Relaxed structures: Cu9In4 with Zn on 7 of 36 Cu sites and Sb on 3 of 16 In sites

The cell and atoms relaxed within their starting symmetry. The learned potential PET-MAD chose the sites of any additives.

The crystal (Cu29In13Sb3Zn7), relaxed in r2SCAN:
52
Lattice="9.0838 0.4988 0.0472 0.5043 9.9928 -0.0288 0.0561 -0.0046 8.8311" pbc="T T T"
Cu 3.531 3.895 0.37
Cu 6.928 7.661 0.702
Sb 8.496 9.916 1.061
Sb 1.671 2.137 1.175
Zn 5.078 5.567 1.226
Cu 1.83 8.455 1.404
Cu 7.824 2.613 1.611
In 8.002 5.298 1.563
In 4.421 8.15 1.598
In 4.999 1.865 1.738
In 1.847 5.663 1.971
Cu 8.78 7.711 2.515
Cu 6.458 9.501 2.719
Cu 2.867 0.212 2.796
Cu 3.41 3.7 2.859
Cu 0.411 0.595 2.97
Cu 6.385 6.882 3.061
Cu 0.219 3.214 3.283
Zn 6.005 4.252 3.402
Cu 3.963 6.102 3.55
In 1.926 8.13 4.095
In 7.248 1.83 4.218
Cu 4.642 1.172 4.298
Cu 1.747 4.894 4.549
Zn 8.276 5.657 4.524
Zn 4.839 8.505 4.454
In 2.214 2.126 4.695
In 7.898 8.566 4.813
Zn 4.112 4.115 5.219
Zn 5.739 6.1 5.303
Cu 0.441 0.31 5.436
Cu 9.009 3.492 5.832
Cu 3.24 6.616 5.93
Cu 6.494 3.768 6.061
Cu 0.656 6.67 6.127
Cu 3.609 10.003 6.056
Cu 6.193 10.017 6.158
In 4.397 2.096 7.232
Sb 1.85 4.527 7.231
In 7.665 1.51 7.317
Cu 1.442 1.497 7.385
In 7.611 5.948 7.366
In 5.065 7.947 7.4
Cu 7.974 8.724 7.442
Cu 4.842 5.17 7.467
In 1.739 8.702 7.46
Cu 8.819 3.66 8.339
Cu 3.033 6.543 8.583
Zn 6.297 3.619 8.75
Cu 6.118 9.963 8.747
Cu 0.429 6.739 8.806
Cu 3.595 10.138 8.805
